Relaxed point defects in LuIr2Ge2 (P4/nmm)

Each is one defect in a periodic cell, named by the atoms that it adds and removes. Nearby atoms may have rearranged, and its site needn't be the most stable one. Unless it was free, the lattice is the bulk crystal's, which may come from another functional.

One interstitial He atom (Ge8HeIr8Lu4), relaxed in r2SCAN with the lattice free:
21
Lattice="4.1181 -4.1181 0 0 -8.2363 0.0031 0.0035 -20.5872 -10.436" pbc="T T T"
Ir 3.12 -27.802 -10.406
Ir 1.025 -25.707 -10.406
Ir 3.048 -23.684 -10.407
Ir 1.025 -21.661 -10.407
Ge 3.084 -25.742 -8.985
Ge 3.084 -21.625 -8.987
Lu 1.027 -19.563 -8.365
Lu 1.024 -23.685 -7.788
Ir 3.079 -17.512 -6.551
Ir 3.079 -21.629 -6.549
He 1.017 -19.574 -6.445
Ge 3.116 -19.57 -5.132
Ge 1.02 -17.475 -5.132
Ge 3.041 -15.452 -5.133
Ge 1.02 -13.432 -5.133
Ir 1.02 -11.335 -3.78
Ir 1.02 -15.453 -3.703
Lu 3.08 -13.393 -2.506
Lu 3.08 -9.275 -2.507
Ge 1.021 -11.334 -1.404
Ge 1.02 -7.216 -1.311
